Relaxed structures: LiIrS2

In LiIrS2, every S atom was replaced by O, Se or Te. Each began in the structure of LiIrS2, and the atoms and the lattice relaxed within its symmetry.

LiIrS2 (R-3m), relaxed in r2SCAN (our DFT code):
{"group": "R-3m", "cell": {"a": 3.602, "c": 17.206}, "sites": [["Ir", "3b", 0, 0, 0.5], ["Li", "3a", 0, 0, 0], ["S", "6c", 0, 0, 0.2359]]}

LiIrS2 (R-3m), relaxed in BEEF-vdW (VASP):
{"group": "R-3m", "cell": {"a": 3.632, "c": 17.086}, "sites": [["Ir", "3b", 0, 0, 0.5], ["Li", "3a", 0, 0, 0], ["S", "6c", 0, 0, 0.2373]]}

LiIrS2 (R-3m), relaxed in r2SCAN+D3(BJ) (our DFT code):
{"group": "R-3m", "cell": {"a": 3.588, "c": 16.876}, "sites": [["Ir", "3b", 0, 0, 0.5], ["Li", "3a", 0, 0, 0], ["S", "6c", 0, 0, 0.2373]]}

LiIrO2 (R-3m), relaxed in PBEsol (our DFT code):
{"group": "R-3m", "cell": {"a": 3.165, "c": 13.498}, "sites": [["Ir", "3b", 0, 0, 0.5], ["Li", "3a", 0, 0, 0], ["O", "6c", 0, 0, 0.2382]]}

LiIrO2 (R-3m), relaxed in BEEF-vdW (VASP):
{"group": "R-3m", "cell": {"a": 3.194, "c": 13.828}, "sites": [["Ir", "3b", 0, 0, 0.5], ["Li", "3a", 0, 0, 0], ["O", "6c", 0, 0, 0.2409]]}

LiIrO2 (R-3m), relaxed in r2SCAN+D3(BJ) (our DFT code):
{"group": "R-3m", "cell": {"a": 3.143, "c": 13.529}, "sites": [["Ir", "3b", 0, 0, 0.5], ["Li", "3a", 0, 0, 0], ["O", "6c", 0, 0, 0.2409]]}

LiIrO2 (R-3m), relaxed in HSE06 (our DFT code):
{"group": "R-3m", "cell": {"a": 3.129, "c": 13.779}, "sites": [["Ir", "3b", 0, 0, 0.5], ["Li", "3a", 0, 0, 0], ["O", "6c", 0, 0, 0.2394]]}

LiIrSe2 (R-3m), relaxed in PBEsol (our DFT code):
{"group": "R-3m", "cell": {"a": 3.768, "c": 17.75}, "sites": [["Ir", "3b", 0, 0, 0.5], ["Li", "3a", 0, 0, 0], ["Se", "6c", 0, 0, 0.2361]]}

LiIrSe2 (R-3m), relaxed in BEEF-vdW (VASP):
{"group": "R-3m", "cell": {"a": 3.813, "c": 18.134}, "sites": [["Ir", "3b", 0, 0, 0.5], ["Li", "3a", 0, 0, 0], ["Se", "6c", 0, 0, 0.2376]]}

LiIrSe2 (R-3m), relaxed in r2SCAN+D3(BJ) (our DFT code):
{"group": "R-3m", "cell": {"a": 3.751, "c": 17.812}, "sites": [["Ir", "3b", 0, 0, 0.5], ["Li", "3a", 0, 0, 0], ["Se", "6c", 0, 0, 0.2379]]}

LiIrSe2 (R-3m), relaxed in HSE06 (our DFT code):
{"group": "R-3m", "cell": {"a": 3.749, "c": 18.262}, "sites": [["Ir", "3b", 0, 0, 0.5], ["Li", "3a", 0, 0, 0], ["Se", "6c", 0, 0, 0.2356]]}

LiIrTe2 (R-3m), relaxed in PBEsol (our DFT code):
{"group": "R-3m", "cell": {"a": 4.008, "c": 19.482}, "sites": [["Ir", "3b", 0, 0, 0.5], ["Li", "3a", 0, 0, 0], ["Te", "6c", 0, 0, 0.2347]]}

LiIrTe2 (R-3m), relaxed in BEEF-vdW (VASP):
{"group": "R-3m", "cell": {"a": 4.062, "c": 19.832}, "sites": [["Ir", "3b", 0, 0, 0.5], ["Li", "3a", 0, 0, 0], ["Te", "6c", 0, 0, 0.2357]]}

LiIrTe2 (R-3m), relaxed in r2SCAN+D3(BJ) (our DFT code):
{"group": "R-3m", "cell": {"a": 4.001, "c": 19.491}, "sites": [["Ir", "3b", 0, 0, 0.5], ["Li", "3a", 0, 0, 0], ["Te", "6c", 0, 0, 0.2361]]}

LiIrTe2 (R-3m), relaxed in HSE06 (our DFT code):
{"group": "R-3m", "cell": {"a": 3.997, "c": 20.03}, "sites": [["Ir", "3b", 0, 0, 0.5], ["Li", "3a", 0, 0, 0], ["Te", "6c", 0, 0, 0.2337]]}

LiIrSe2 (R-3m), held on the lattice of LiIrS2, relaxed in r2SCAN (our DFT code):
{"group": "R-3m", "cell": {"a": 3.602, "c": 17.206}, "sites": [["Ir", "3b", 0, 0, 0.5], ["Li", "3a", 0, 0, 0], ["Se", "6c", 0, 0, 0.2433]]}

LiIrSe2 (R-3m), held on the lattice of LiIrS2, relaxed in PBEsol (our DFT code):
{"group": "R-3m", "cell": {"a": 3.6, "c": 16.809}, "sites": [["Ir", "3b", 0, 0, 0.5], ["Li", "3a", 0, 0, 0], ["Se", "6c", 0, 0, 0.2437]]}

LiIrSe2 (R-3m), held on the lattice of LiIrS2, relaxed in BEEF-vdW (VASP):
{"group": "R-3m", "cell": {"a": 3.632, "c": 17.087}, "sites": [["Ir", "3b", 0, 0, 0.5], ["Li", "3a", 0, 0, 0], ["Se", "6c", 0, 0, 0.2448]]}

LiIrSe2 (R-3m), held on the lattice of LiIrS2, relaxed in r2SCAN+D3(BJ) (our DFT code):
{"group": "R-3m", "cell": {"a": 3.588, "c": 16.877}, "sites": [["Ir", "3b", 0, 0, 0.5], ["Li", "3a", 0, 0, 0], ["Se", "6c", 0, 0, 0.2446]]}

LiIrSe2 (R-3m), held on the lattice of LiIrS2, relaxed in HSE06 (our DFT code):
{"group": "R-3m", "cell": {"a": 3.586, "c": 17.239}, "sites": [["Ir", "3b", 0, 0, 0.5], ["Li", "3a", 0, 0, 0], ["Se", "6c", 0, 0, 0.2428]]}
